Relaxed structures: Pm-3m ScF3(110) on F-43m ZnSe(110)

1 cell of ScF3(110) on 1 of ZnSe(110), with [001] along [1-10]; the film is strained by −1.0% and −1.0% in the plane and +1.0% along its normal. The learned potential PET-MAD placed the film on the substrate, for up to three pairs of terminations. DFT then relaxed up to 6 Å on each side of the interface, with the rest of the substrate held and the rest of the film rigid, and the same atoms of each slab alone.

The strained slab of Pm-3m ScF3(110) alone (21 F and 7 Sc atoms), relaxed in r2SCAN+rVV10:
28
Lattice="3.9914 0 0 0 5.6447 0 0 0 33.6" pbc="T T F"
F 1.355 3.736 6.548
Sc 1.356 3.02 8.225
F 3.352 2.753 8.282
F 1.355 1.421 9.511
F 1.355 4.381 9.646
Sc 1.355 0.181 11.06
F 3.35 0.169 11.089
F 1.353 1.589 12.491
F 1.353 4.411 12.491
Sc 1.353 3 13.93
F 3.349 3 13.93
F 1.353 1.589 15.369
F 1.353 4.411 15.369
Sc 1.353 0.177 16.809
F 3.349 0.177 16.809
F 1.353 1.589 18.248
F 1.353 4.411 18.248
Sc 1.353 3 19.687
F 3.349 3 19.687
F 1.353 1.589 21.127
F 1.353 4.411 21.127
F 3.352 0.17 22.535
Sc 1.356 0.181 22.555
F 1.353 4.367 23.954
F 1.355 1.407 24.119
F 3.353 2.758 25.347
Sc 1.357 3.02 25.377
F 1.352 3.726 27.066
